Relaxed structures from a DFT study of interstitial O near the interface of amorphous HfO2 on amorphous SiO2

They can include metastable forms and reference structures, such as a clean host or a free molecule. Learned potentials proposed many of the starting structures, and made any amorphous part.

A periodic cell (Hf80O301Si70), relaxed in HSE06:
451
Lattice="11 11 0 -11 11 0 0 0 24.3671" pbc="T T T"
Hf -2.946 7.466 0.031
O -3.949 14.727 0.061
O 7.083 14.722 0.095
Hf -2.948 18.369 0.147
Hf -7.65 10.782 0.171
Hf 3.324 10.756 0.231
Si -3.011 13.403 0.181
Si 8.017 13.392 0.187
O 1.372 3.203 0.514
O 0.82 19.761 0.539
O 0.819 8.726 0.552
O 1.188 14.271 0.554
Hf -6.661 7.617 0.891
Hf 4.34 7.589 0.895
O -3.991 12.303 0.92
O 7.044 12.29 0.944
O -1.855 5.892 0.981
O -1.641 2.776 1.058
Hf -0.212 4.531 1.09
O -4.768 8.115 1.118
O -1.699 13.83 1.074
Hf -0.401 15.633 1.149
O 6.249 8.023 1.202
O -9.333 11.32 1.196
O -1.959 8.805 1.317
O 1.643 11.23 1.3
Hf -3.754 10.125 1.439
Hf -0.207 10.376 1.364
O -1.965 19.72 1.399
Hf -0.143 21.418 1.351
Hf 7.267 10.094 1.474
O -2.271 16.848 1.501
O 3.501 9.297 1.848
O -7.006 11.922 1.849
O -7.527 9.297 1.863
O -2 11.185 1.948
O 3.982 11.909 1.877
O 9.033 11.132 1.957
Hf -8.748 13.085 2.113
Hf 2.206 13.087 2.059
O -2.548 6.351 2.151
O 0.746 5.821 2.264
O 0.672 16.874 2.285
O 3.45 6.716 2.475
O -6.848 14.398 2.538
O 4.186 14.405 2.542
O 3.482 17.721 2.492
Hf -5.345 12.981 2.704
Hf 5.645 12.963 2.703
O 0.18 1.355 2.897
O -5.148 10.825 2.926
O 5.836 10.807 2.922
O 0.163 12.414 2.903
O 0.128 9.069 2.963
O -3.621 14.034 2.979
O 7.398 13.977 3.037
O 0.22 20.132 2.969
Hf -1.746 1.855 3.072
O -1.183 4.169 3.148
Hf -1.762 12.89 3.087
Hf 1.587 7.61 3.209
O -3.5 9.097 3.233
O -1.175 15.136 3.222
Hf -3.082 15.985 3.226
Hf 1.652 18.633 3.224
Hf -1.748 8.175 3.315
O 7.542 9.143 3.292
O 1.478 3.432 3.4
O 1.52 14.46 3.406
Hf -1.651 19.305 3.402
Hf -7.241 10.461 3.485
Hf 3.709 10.459 3.486
Hf -3.11 4.851 3.611
O -5.007 16.518 3.641
Hf 4.021 5.117 3.686
Hf 4.021 16.096 3.703
O -5.014 5.463 3.79
O -8.452 11.99 3.929
O 2.536 12.014 3.917
Hf 0.38 4.969 4.316
O -0.135 7.053 4.338
O -2.828 11.588 4.339
O 8.193 11.576 4.344
Hf 0.402 15.991 4.319
O -2.64 17.69 4.336
O 2.729 8.763 4.428
O -0.072 18.115 4.392
O -8.236 8.781 4.458
O 2.176 5.975 4.595
O -2.722 6.7 4.59
O -5.68 12.722 4.623
O 5.341 12.696 4.634
O 2.198 16.99 4.593
Hf -4.286 10.05 4.832
Hf 6.662 10.103 4.831
Hf 1.114 1.95 5
Hf 1.115 12.979 4.984
O -0.996 2.327 5.15
O -1.784 9.089 5.248
O -6.277 10.163 5.194
O 4.669 10.168 5.196
O -1.006 13.318 5.159
O 3.86 3.897 5.325
O -1.711 20.102 5.306
O 6.14 8.181 5.441
O 3.884 14.904 5.351
O -3.337 15.445 5.439
O -4.864 8.167 5.525
O -3.324 4.398 5.607
O 4.482 6.293 5.564
O 4.448 17.32 5.627
O -10.723 11.162 5.711
O 0.279 11.16 5.671
Hf -4.447 17.239 5.697
O 1.254 3.858 5.817
O 1.275 14.882 5.815
Hf -4.486 6.25 5.883
O -0.829 5.294 6.008
Hf -1.804 11.339 6.049
O -0.812 16.303 6.01
Hf -6.898 8.393 6.147
Hf 4.107 8.37 6.112
Hf 9.188 11.325 6.069
Hf -1.249 7.312 6.169
Hf -1.167 18.3 6.198
Hf -6.559 13.213 6.342
Hf 4.441 13.204 6.344
Hf 2.733 5.15 6.578
O -8.584 12.647 6.626
O 2.422 12.651 6.611
Hf -1.898 14.617 6.568
Hf 2.748 16.167 6.601
Hf -1.768 3.577 6.699
O -3.705 10.659 6.677
O 7.287 10.663 6.676
O 0.431 8.034 7.091
O -2.626 12.837 7.131
O -2.938 17.802 7.061
O 0.453 19.043 7.131
O -2.929 6.826 7.19
Hf 0.806 10.066 7.212
O 8.391 12.825 7.161
O 2.757 9.698 7.336
Hf 0.803 21.081 7.268
O 3.133 7.014 7.425
O -8.242 9.719 7.362
O -6.127 11.568 7.533
O 4.88 11.554 7.527
O 3.157 18.028 7.495
O -5.088 13.888 7.587
O 5.903 13.874 7.606
O -1.206 10.312 7.74
O 9.787 10.323 7.776
O 3.42 3.689 7.939
O 5.063 8.735 7.877
O -5.936 8.756 7.915
O 3.416 14.695 7.949
O -0.006 3.08 8.023
O 1.249 5.498 8.039
O 0.006 14.058 8.005
O 1.244 16.524 8.034
O -5.14 5.775 8.077
O -5.163 16.776 8.065
Hf -4.235 11.976 8.204
Hf 6.759 11.977 8.227
Hf 1.838 2.254 8.514
Hf 1.823 13.244 8.496
O -2.192 15.263 8.47
O -2.181 4.249 8.566
O -10.138 11.492 8.704
O 0.876 11.46 8.668
Hf 1.653 7.416 8.754
Hf 1.661 18.423 8.802
Hf 4.012 10.328 8.928
Hf -3.206 17.041 8.944
Hf -3.183 6.043 9.044
Hf -6.975 10.339 8.952
Hf -5.884 15.011 9.237
Hf 5.11 14.997 9.249
Hf -0.177 15.637 9.236
Hf -0.153 4.655 9.309
O -1.183 6.49 9.316
Hf -6.116 7.373 9.349
Hf 4.901 7.366 9.327
O -1.213 17.497 9.284
O -7.683 12.277 9.512
O 3.32 12.263 9.498
O 3.178 8.469 9.645
O 0.422 8.943 9.567
O 6.089 10.439 9.578
O -4.908 10.46 9.583
O -2.575 12.122 9.623
O 8.424 12.128 9.649
O 0.416 19.958 9.579
O -7.825 8.493 9.683
Hf -0.913 10.814 9.708
Hf 10.076 10.821 9.749
O -4.089 7.606 9.83
O 6.929 7.599 9.807
O 3.826 5.769 9.928
O 3.822 16.771 9.94
O -5.039 13.211 10.045
O 5.966 13.2 10.052
O -4.143 4.621 10.219
O -4.119 15.626 10.176
O 1.399 3.538 10.299
O 1.385 14.546 10.269
O 1.096 6.273 10.494
O 1.081 17.287 10.509
O -1.934 9.28 10.646
Hf -3.027 13.907 10.56
Hf 7.981 13.914 10.585
O 9.052 9.274 10.653
O -1.146 3.692 10.935
Hf -0.57 7.702 10.904
O -1.165 14.7 10.88
Hf -0.592 18.691 10.905
Hf -3.947 9.365 10.982
Hf 7.042 9.353 10.99
O -7.007 14.637 11.019
O 3.982 14.622 11.009
O -0.175 11.915 11.119
O -0.185 0.91 11.17
O 3.893 10.571 11.249
O -5.884 8.346 11.292
O 5.117 8.325 11.285
O -7.108 10.589 11.273
Hf -6.798 12.668 11.396
Hf 4.19 12.652 11.386
Hf 2.617 5.079 11.456
Hf 2.599 16.063 11.454
Hf 0.293 2.611 11.927
O -2.033 6.64 11.858
Hf 0.27 13.623 11.878
O -2.007 17.656 11.928
Si -6.82 9.311 12.215
Si 4.175 9.297 12.198
O -3.66 10.89 12.157
O 7.334 10.883 12.165
O 2.362 12.876 12.335
O -8.619 12.88 12.368
O -3.144 13.433 12.422
O 7.844 13.429 12.441
O 0.368 7.853 12.595
O 0.35 18.961 12.585
O -5.558 12.565 12.905
O 5.426 12.55 12.901
O 1.041 15.358 12.95
O 1.028 4.356 13.006
O 3.507 5.922 13.007
O -3.731 8.199 12.951
O 7.265 8.214 12.988
O -8.062 8.703 13.046
O 2.908 8.707 13.001
Si -3.995 12.19 13.037
Si 6.991 12.183 13.047
O 3.491 16.894 13.015
Si -2.611 7.031 13.288
Si -2.592 18.077 13.346
O -5.777 9.738 13.415
O 5.209 9.733 13.402
O 0.343 1.93 13.813
Si 1.824 12.427 13.83
O 0.312 12.95 13.767
Si -9.139 12.425 13.871
O -9.044 10.853 14.023
O 1.88 10.851 13.962
O -3.297 5.82 14.095
Si 0.051 7.588 14.143
Si -4.816 8.66 14.126
Si 0.064 18.639 14.128
Si 6.174 8.688 14.154
O -1.342 15.178 14.24
O -3.271 16.884 14.186
O -1.556 7.76 14.283
O -1.536 18.826 14.326
O -1.343 4.167 14.356
Si 4.339 6.062 14.377
O -5.615 7.298 14.384
O 5.372 7.33 14.44
Si -8.688 9.355 14.406
Si 2.263 9.362 14.351
Si 0.252 15.581 14.398
Si 4.34 17.039 14.374
Si 0.256 4.562 14.468
O -3.535 11.914 14.559
O 7.442 11.922 14.577
O -5.908 15.639 14.597
O 5.064 15.604 14.617
O 0.435 17.162 14.615
O 0.434 6.143 14.707
O 0.949 8.65 14.945
O -8.173 13.132 14.928
O 2.791 13.122 14.896
O 0.988 19.646 14.973
Si -2.57 15.771 15.137
Si -2.62 4.791 15.158
O -3.917 9.365 15.266
O 7.067 9.407 15.295
O 3.364 9.358 15.522
O -7.608 9.336 15.604
O 3.477 6.296 15.746
Si -3.349 10.844 15.728
Si 7.72 10.863 15.739
O -3.754 14.826 15.738
O -3.783 3.817 15.759
O 0.719 14.908 15.787
O 3.532 17.324 15.766
O 0.735 3.888 15.856
Si -5.367 14.938 15.958
Si 5.599 14.895 15.979
O 9.284 10.927 16.198
O -1.825 10.912 16.29
O 4.933 13.441 16.275
O -6.01 13.483 16.263
O -1.997 5.607 16.402
Si -7.545 13.012 16.407
Si 3.379 13.001 16.392
O -1.825 16.428 16.407
O 0.274 12.472 16.83
O 0.383 1.426 16.865
Si 3.387 9.967 17.011
O -4.266 11.253 16.98
O -7.777 11.537 16.985
O 3.064 11.532 16.953
Si 0.954 2.943 17.143
Si -7.625 9.953 17.094
O 6.966 11.285 17.094
Si 0.879 13.977 17.092
Si 4.19 6.202 17.205
O -5.908 15.845 17.206
O 5.063 15.792 17.235
Si 4.299 17.231 17.199
O 2.556 2.939 17.384
O -5.475 7.273 17.381
Si 10.064 11.655 17.431
O 2.479 13.945 17.354
O 5.261 7.375 17.501
Si -1.002 11.682 17.461
O 4.853 9.891 17.573
O -6.235 9.716 17.815
Si -2.006 5.761 17.999
O -8.669 9.147 18.023
O 2.445 9.082 17.966
Si -2.08 16.723 17.964
O -3.418 17.545 18.113
O -1.784 1.805 18.222
Si -4.835 10.363 18.176
Si 6.216 10.381 18.176
O -1.863 12.829 18.245
O 3.067 6.457 18.343
O 3.229 17.601 18.349
O 0.141 14.506 18.44
O 0.236 3.438 18.511
O -0.675 6.531 18.476
O -3.233 6.607 18.514
O -3.925 9.075 18.532
O -0.85 17.577 18.528
Si 6.441 7.518 18.594
Si -4.481 7.555 18.625
O 7.015 9.028 18.566
O -0.599 10.618 18.612
O 10.4 10.561 18.579
O -2.205 4.327 18.692
O -2.303 15.356 18.783
Si 2.646 7.881 19.036
Si -1.258 3.096 19.058
Si -1.316 14.125 19.061
Si 2.604 18.927 19.067
O -4.989 11.317 19.443
O 5.971 11.264 19.485
O 1.222 18.526 19.715
O 1.266 7.673 19.776
Si -0.263 7.237 19.866
Si -0.328 18.228 19.896
O 5.973 7.094 20.088
O -5.158 7.216 20.051
Si -1.09 10.199 20.103
Si 9.909 10.215 20.088
O 3.73 8.368 20.151
O -1.105 8.589 20.187
O -1.091 19.613 20.248
O -7.43 8.429 20.279
O -2.566 10.766 20.43
O 8.428 10.778 20.381
Si -3.963 11.535 20.649
O -1.334 2.886 20.673
Si 7.027 11.519 20.661
O -1.302 13.883 20.675
O -3.762 13.116 20.79
O 7.207 13.105 20.787
O -0.438 6.152 21.06
Si 4.775 7.549 21.081
Si -6.314 7.595 21.107
O -0.527 17.175 21.114
O -0.081 10.872 21.182
O 10.905 10.921 21.152
Si -2.65 2.872 21.625
Si -2.616 13.87 21.632
O 3.966 6.288 21.68
O 3.956 17.279 21.7
O -3.198 4.339 22.005
O -4.704 10.988 21.96
O 6.364 10.965 22.01
O -3.15 15.344 21.998
O 5.429 8.502 22.235
O -5.605 8.515 22.258
O 1.021 1.868 22.559
Si -0.272 6.543 22.628
O 1.068 7.512 22.613
Si -10.555 11.338 22.607
Si 0.451 11.33 22.628
O 1.015 12.867 22.579
O -5.754 15.242 22.626
O 1.045 18.512 22.622
O 2.659 4.091 22.718
O 5.217 15.236 22.704
Si -0.329 17.595 22.667
Si 3.915 5.143 22.84
O 2.612 15.11 22.779
O -9.263 10.279 22.908
Si 3.887 16.15 22.877
Si 6.151 9.738 22.999
Si -4.866 9.771 22.967
O 1.753 10.287 22.954
O -2.453 13.067 23.047
O 8.534 13.067 23.036
O -1.542 7.406 23.054
Si -4.28 15.654 23.125
Si -4.293 4.649 23.171
O -1.562 18.472 23.154
Si 2.089 2.746 23.423
Si 1.611 8.682 23.542
Si 1.971 13.809 23.51
O -4.204 17.183 23.538
Si 1.605 19.698 23.526
O -0.081 5.282 23.638
O -4.22 6.18 23.584
O -3.464 9.405 23.69
O -0.221 16.354 23.706
O -7.799 8.64 23.839
O 7.512 9.35 23.786
O -0.527 11.043 23.847
O 10.471 11.049 23.831
O 3.205 8.619 23.85
O -7.762 12.707 23.87
O 3.078 12.804 24.137
O 3.949 5.912 24.253
O -5.69 10.328 24.261
O 5.28 10.298 24.261
O 3.914 16.939 24.275

A periodic cell (Hf80O301Si70, charge -1, net moment 1 μB), relaxed in HSE06:
451
Lattice="11 11 0 -11 11 0 0 0 24.3671" pbc="T T T"
O -4.011 14.693 0.043
Hf 3.284 10.87 0.07
O 7.019 14.687 0.058
Hf -3.042 18.391 0.142
Hf -2.973 7.313 0.185
Hf -7.675 10.786 0.196
Si -3.051 13.392 0.192
Si 7.961 13.365 0.178
O 1.242 3.224 0.573
O 1.159 14.452 0.604
O 0.821 19.766 0.616
Hf -6.675 7.648 0.913
Hf 4.185 7.642 0.891
O -4.022 12.286 0.941
O 6.996 12.271 0.927
O -1.721 2.757 1.081
O 1.838 7.49 1.077
O 6.156 8.072 1.142
O -1.739 13.83 1.085
Hf -0.445 4.498 1.165
O -4.765 8.02 1.249
O -9.35 11.292 1.23
Hf -0.469 15.68 1.161
O 1.712 11.414 1.291
O -2.045 8.674 1.422
O -2.016 19.715 1.398
Hf -0.193 21.454 1.409
O -2.282 5.795 1.537
Hf -3.746 10.055 1.487
Hf 7.2 10.086 1.464
Hf -0.101 10.595 1.471
O -2.344 16.876 1.54
O 3.531 9.421 1.782
O 4.062 11.996 1.811
O -7.564 9.308 1.863
O -2.005 11.177 1.884
O -7.026 11.905 1.867
O 8.958 11.128 1.982
Hf 2.399 13.265 1.984
Hf -8.783 13.08 2.096
O 0.616 16.911 2.293
O 0.627 5.658 2.353
O 4.179 14.465 2.539
O 3.433 17.732 2.472
O 3.66 6.72 2.613
O -6.853 14.373 2.554
Hf -5.365 12.953 2.698
Hf 5.657 12.973 2.695
O 0.237 9.084 2.786
O 0.11 1.299 2.857
O -5.185 10.781 2.924
O 5.838 10.831 2.94
O 0.05 12.249 2.985
O -3.672 14.048 2.987
O 7.376 14.027 2.975
O 0.158 20.15 3.005
Hf -1.794 1.847 3.119
Hf 1.678 7.516 3.104
Hf -1.816 12.897 3.102
O -1.203 15.125 3.23
Hf 1.591 18.654 3.2
O -1.213 4.042 3.264
Hf -3.076 4.96 3.268
O 7.484 9.112 3.29
O -3.44 9.163 3.33
Hf -3.097 15.99 3.264
Hf -1.637 8.29 3.382
Hf 3.716 10.497 3.424
O 1.434 14.442 3.362
Hf -1.707 19.292 3.395
O 1.456 3.345 3.465
Hf -7.283 10.449 3.496
Hf 4.064 5.083 3.721
O -4.986 5.543 3.673
Hf 4.041 16.165 3.704
O -4.982 16.501 3.732
O 2.572 12.094 3.844
O -8.492 11.964 3.924
Hf 0.392 4.931 4.331
O -0.079 7.083 4.337
O -2.848 11.603 4.337
Hf 0.388 15.991 4.316
O -2.635 6.696 4.361
O -8.253 8.757 4.448
O 2.753 8.762 4.364
O 8.156 11.578 4.375
O -2.639 17.683 4.382
O -0.087 18.119 4.397
O 2.208 5.899 4.58
O -5.662 12.656 4.636
O 5.351 12.722 4.629
O 2.189 16.982 4.582
Hf -4.353 10.117 4.845
Hf 6.644 10.082 4.844
Hf 1.115 12.957 4.918
Hf 1.119 1.927 5.039
O -0.994 2.27 5.186
O -6.341 10.169 5.224
O 4.657 10.171 5.172
O -1.023 13.319 5.161
O -1.64 9.116 5.275
O 3.88 14.911 5.318
O -1.753 20.103 5.304
O -7.099 14.861 5.371
O -3.329 4.439 5.469
O -4.856 8.19 5.462
O 6.117 8.16 5.457
O -3.328 15.434 5.492
O 4.473 6.266 5.608
O 4.487 17.309 5.57
Hf -4.438 6.249 5.717
O -10.72 11.119 5.724
O 0.29 11.167 5.673
O 1.269 14.861 5.79
Hf -4.462 17.222 5.755
O 1.281 3.831 5.858
O -0.806 5.281 6.021
Hf -1.795 11.35 6.047
O -0.804 16.301 6.023
Hf -6.891 8.371 6.132
Hf 4.075 8.367 6.064
Hf 9.189 11.301 6.08
Hf -1.159 7.286 6.151
Hf -1.182 18.301 6.192
Hf 4.438 13.21 6.317
Hf -6.543 13.177 6.353
Hf -1.888 3.59 6.583
Hf 2.75 5.131 6.59
O -8.563 12.608 6.639
O 2.419 12.646 6.581
Hf -1.877 14.612 6.589
Hf 2.733 16.145 6.572
O 7.283 10.638 6.694
O -3.691 10.656 6.675
O -2.915 6.813 7.068
O 0.444 8.021 7.119
O 8.367 12.819 7.146
O -2.931 17.799 7.093
O 0.448 19.024 7.131
Hf 0.803 10.063 7.207
O -2.615 12.829 7.151
O 2.752 9.7 7.314
Hf 0.808 21.057 7.288
O 3.127 7.017 7.429
O -8.238 9.691 7.376
O 3.142 18.008 7.434
O 4.874 11.562 7.511
O -6.1 11.537 7.551
O -5.08 13.863 7.603
O 5.907 13.881 7.581
O -1.202 10.338 7.75
O 9.786 10.303 7.786
O -5.925 8.726 7.899
O 5.048 8.737 7.857
O 3.419 14.683 7.926
O 0.002 3.036 8.032
O 3.425 3.669 7.963
O 1.255 5.495 8.05
O 0.014 14.05 8.017
O 1.258 16.496 8.036
O -5.15 5.778 8.052
O -5.147 16.76 8.062
Hf -4.215 11.964 8.228
Hf 6.752 11.97 8.207
Hf 1.835 2.242 8.513
O -2.19 4.245 8.481
Hf 1.833 13.232 8.464
O -2.181 15.244 8.503
O 0.897 11.445 8.67
O -10.132 11.469 8.722
Hf 1.664 7.408 8.776
Hf 1.682 18.4 8.782
Hf -3.196 6.032 8.937
Hf 4.009 10.322 8.901
Hf -6.967 10.319 8.952
Hf -3.189 17.029 8.966
Hf -5.875 14.995 9.238
Hf 5.118 14.998 9.216
Hf -0.172 4.625 9.251
O -1.214 6.47 9.319
Hf -6.083 7.356 9.343
Hf 4.901 7.366 9.297
Hf -0.162 15.624 9.256
O -1.195 17.482 9.287
O -7.674 12.252 9.512
O 3.324 12.261 9.486
O 3.182 8.474 9.644
O 0.416 8.934 9.572
O -4.887 10.426 9.59
O 6.079 10.437 9.566
O -2.56 12.114 9.645
O 8.424 12.118 9.636
O 0.44 19.936 9.572
O -7.799 8.459 9.674
Hf -0.892 10.797 9.722
Hf 10.072 10.821 9.748
O -4.055 7.579 9.825
O 6.928 7.597 9.79
O 3.827 5.771 9.918
O 3.821 16.764 9.914
O 5.968 13.199 10.031
O -5.025 13.193 10.054
O -4.124 4.622 10.169
O -4.116 15.616 10.19
O 1.394 3.537 10.286
O 1.401 14.534 10.284
O 1.094 6.285 10.513
O 1.096 17.267 10.498
O -1.929 9.266 10.649
O 9.065 9.259 10.646
Hf -3.01 13.902 10.573
Hf 7.976 13.909 10.557
O -1.158 3.69 10.896
Hf -0.575 7.68 10.913
O -1.144 14.682 10.905
Hf -0.57 18.681 10.892
Hf -3.933 9.344 10.994
Hf 7.047 9.348 10.964
O -7.002 14.623 11.006
O 4 14.622 10.992
O -0.155 11.903 11.131
O -0.195 0.904 11.176
O -5.862 8.322 11.304
O 5.123 8.324 11.269
O -7.09 10.569 11.262
O 3.883 10.567 11.251
Hf 2.614 5.067 11.437
Hf 4.199 12.647 11.361
Hf -6.794 12.655 11.389
Hf 2.614 16.054 11.432
Hf 0.28 2.619 11.899
Hf 0.3 13.605 11.897
O -1.999 17.624 11.889
O -1.979 6.656 11.974
O 7.347 10.88 12.136
Si -6.807 9.297 12.21
Si 4.188 9.293 12.19
O -3.652 10.874 12.17
O -8.624 12.873 12.344
O 2.393 12.887 12.349
O -3.138 13.42 12.434
O 7.842 13.431 12.416
O 0.367 7.986 12.589
O 0.372 18.894 12.582
O 7.285 8.196 12.946
O 5.432 12.541 12.879
O -5.555 12.55 12.905
O 1.038 4.361 12.963
O 3.506 5.887 13.003
O -3.721 8.217 13.006
O -8.064 8.704 13.028
O 2.957 8.685 13.039
Si -3.991 12.177 13.045
Si 6.997 12.177 13.016
O 1.028 15.346 12.989
O 3.513 16.897 12.985
Si -2.586 18.042 13.305
Si -2.568 7.097 13.381
O -5.779 9.741 13.417
O 5.236 9.728 13.385
O 0.332 1.941 13.788
Si -9.152 12.434 13.845
Si 1.874 12.426 13.848
O 0.351 12.912 13.786
O -9.056 10.861 14.007
O 1.997 10.854 13.996
Si 0.08 7.666 14.131
Si 6.194 8.659 14.113
O -3.281 16.846 14.13
Si 0.071 18.609 14.128
Si -4.826 8.68 14.161
O -1.337 4.185 14.281
O -3.241 5.922 14.251
O -1.516 7.873 14.345
O -1.34 15.172 14.344
O -1.535 18.786 14.294
Si 0.259 4.599 14.41
Si 4.354 6.036 14.359
O -5.637 7.323 14.421
O 5.394 7.298 14.372
Si -8.694 9.362 14.384
Si 2.34 9.357 14.392
Si 0.259 15.569 14.446
Si 4.335 17.051 14.356
O 7.451 11.912 14.544
O 0.433 6.183 14.613
O -3.536 11.911 14.575
O -5.917 15.603 14.607
O 5.105 15.64 14.6
O 0.442 17.151 14.671
O 2.827 13.139 14.917
O -8.197 13.162 14.9
O 0.979 19.651 14.95
O 1.013 8.664 14.974
Si -2.549 4.794 15.192
Si -2.604 15.793 15.166
O -3.947 9.396 15.315
O 7.086 9.369 15.256
O -7.602 9.345 15.571
O 3.416 9.338 15.595
O 3.542 6.32 15.748
Si 7.64 10.854 15.722
O 3.453 17.291 15.713
O -3.75 3.865 15.79
O 0.745 3.944 15.802
Si -3.307 10.859 15.753
O -3.769 14.816 15.757
O 0.736 14.893 15.835
Si -5.387 14.899 15.973
Si 5.629 14.956 15.976
O -1.759 10.909 16.261
O 9.161 10.947 16.295
O -6.06 13.451 16.283
O 4.98 13.5 16.275
Si -7.615 13.018 16.396
Si 3.445 13.015 16.4
O -1.964 16.581 16.421
O -1.772 5.434 16.455
O 0.267 1.513 16.82
O -7.937 11.542 16.935
O 0.347 12.435 16.854
O 6.712 11.255 16.968
O 3.205 11.535 16.969
Si 0.887 3.006 17.103
Si 3.363 9.949 17.087
Si -7.633 9.976 17.055
O -4.127 11.3 17.065
Si 0.933 13.947 17.125
Si 4.307 6.237 17.183
O -5.917 15.804 17.224
O 5.058 15.867 17.208
Si 4.158 17.225 17.177
O 2.487 2.952 17.37
O 5.521 7.289 17.372
O -5.774 7.41 17.442
O 2.534 13.933 17.375
Si -0.948 11.653 17.462
Si 9.991 11.729 17.455
O -6.218 9.913 17.743
O 4.746 9.724 17.822
Si -2.089 5.772 17.996
O -3.489 6.504 18.037
O -8.626 9.101 17.973
O 2.312 9.126 17.998
Si -2.011 16.756 18.016
O -1.868 1.884 18.233
Si -4.786 10.382 18.194
Si 6.148 10.37 18.173
O 3.23 6.591 18.326
O -1.8 12.799 18.256
O 3.042 17.489 18.318
O 0.151 3.53 18.457
Si -4.581 7.53 18.525
O -3.954 9.021 18.478
O 7.064 9.086 18.526
O 0.213 14.452 18.489
O -0.684 17.522 18.508
O -3.242 17.618 18.49
O -0.951 6.722 18.596
Si 6.509 7.565 18.624
O -0.568 10.576 18.611
O 10.423 10.676 18.606
O -2.227 15.328 18.718
O -2.275 4.415 18.837
Si 2.609 18.896 19.038
Si -1.311 3.159 19.079
Si 2.607 7.915 19.052
Si -1.267 14.101 19.071
O 5.992 11.331 19.433
O -4.924 11.22 19.539
O 1.251 7.457 19.721
O 1.255 18.641 19.814
Si -0.291 18.257 19.889
O -5.044 7.145 20.029
Si -0.306 7.267 19.965
O 5.84 7.224 20.05
O -7.297 8.399 20.132
Si 9.913 10.242 20.086
O 3.583 8.447 20.234
Si -0.96 10.29 20.165
O -1.106 19.633 20.152
O -0.925 8.697 20.401
O 8.434 10.804 20.37
O -2.46 10.795 20.493
Si 7.027 11.534 20.635
O -1.325 2.889 20.687
Si -3.886 11.505 20.718
O -1.306 13.898 20.687
O -3.748 13.096 20.799
O 7.209 13.117 20.79
Si -6.224 7.599 21.043
O -0.527 6.16 21.127
Si 4.667 7.607 21.098
O 0.078 11.093 21.116
O -0.547 17.228 21.114
O 10.892 10.898 21.196
Si -2.648 2.871 21.635
O 3.912 6.287 21.647
Si -2.617 13.868 21.646
O 3.992 17.344 21.67
O 6.341 10.938 21.944
O -3.211 4.334 21.999
O -3.19 15.326 21.997
O -4.575 10.988 22.07
O -5.56 8.544 22.188
O 5.367 8.499 22.268
Si 0.75 11.622 22.486
O 0.983 1.877 22.597
O 0.912 13.251 22.565
O -5.814 15.243 22.607
Si -0.374 6.41 22.722
Si -10.586 11.344 22.651
O 5.178 15.252 22.652
Si -0.408 17.646 22.677
O 0.972 18.555 22.668
O 2.587 4.116 22.768
Si 3.861 5.163 22.829
O 2.184 10.996 22.758
O 2.552 15.335 22.769
O 1.053 7.18 22.905
Si 3.904 16.238 22.856
Si -4.828 9.73 23.01
Si 6.103 9.756 22.982
O -9.287 10.298 22.963
O 8.523 13.055 23.04
Si -4.331 4.633 23.141
O -2.455 13.06 23.065
Si -4.334 15.633 23.114
O -1.653 18.517 23.135
O -1.576 7.327 23.216
Si 1.993 2.792 23.497
Si 1.932 14.057 23.541
O -4.226 17.154 23.531
O -4.253 6.158 23.567
Si 1.572 19.71 23.582
O -0.398 5.092 23.67
O -0.325 11.285 23.74
O -0.323 16.402 23.714
O -7.824 8.641 23.84
O 3.065 8.772 23.756
O -3.482 9.301 23.792
O 7.468 9.374 23.771
O 10.439 11.052 23.871
Si 1.56 8.206 24.029
O -7.854 12.775 24.009
O 3.937 5.954 24.219
O 5.245 10.382 24.205
O 3.066 13.117 24.224
O 0.459 9.347 24.331
O -5.718 10.241 24.282
O 3.978 16.988 24.27
